Relaxed surfaces of Ca3SnO (Pm-3m)

Miller indices refer to the conventional cell with roughly a = 4.8 Å. A slab's termination, or an adsorbate's site, needn't be the most stable one. Unless it was free, the lattice is the bulk crystal's, which may come from another functional.

A (310) slab (21 Ca, 7 O and 7 Sn atoms), relaxed in r2SCAN with the first 15 atoms held:
35
Lattice="4.817 0 0 0 15.2327 0 0 0 24.9212" pbc="T T F"
Ca 0 4.57 10.557
O 2.408 4.57 10.557
Sn 0 12.186 10.557
Ca 2.408 2.285 11.318
Ca 2.408 9.901 11.318
Ca 0 0 12.08
O 2.408 0 12.08
Sn 0 7.616 12.08
Ca 2.408 5.331 12.841
Ca 2.408 12.948 12.841
Sn 0 3.047 13.603
Ca 0 10.663 13.603
O 2.408 10.663 13.603
Ca 2.408 0.762 14.365
Ca 2.408 8.378 14.365
Ca 0 14.041 7.53
Sn 0 6.058 7.7
O 2.408 13.572 7.701
Ca 2.408 3.667 8.205
Ca 2.408 11.514 8.45
Ca 0 9.056 8.978
Sn 0 1.571 9.17
O 2.408 9.265 9.172
Ca 2.408 6.888 9.644
Ca 2.408 14.642 9.689
Ca 0 6.117 15.092
O 2.408 6.07 15.221
Sn 0 13.716 15.3
Ca 2.408 3.821 15.899
Ca 2.408 11.219 15.998
Sn 0 9.038 16.484
O 2.408 1.505 16.551
Ca 0 1.66 16.608
Ca 2.408 14.655 17.343
Ca 2.408 7.216 17.411
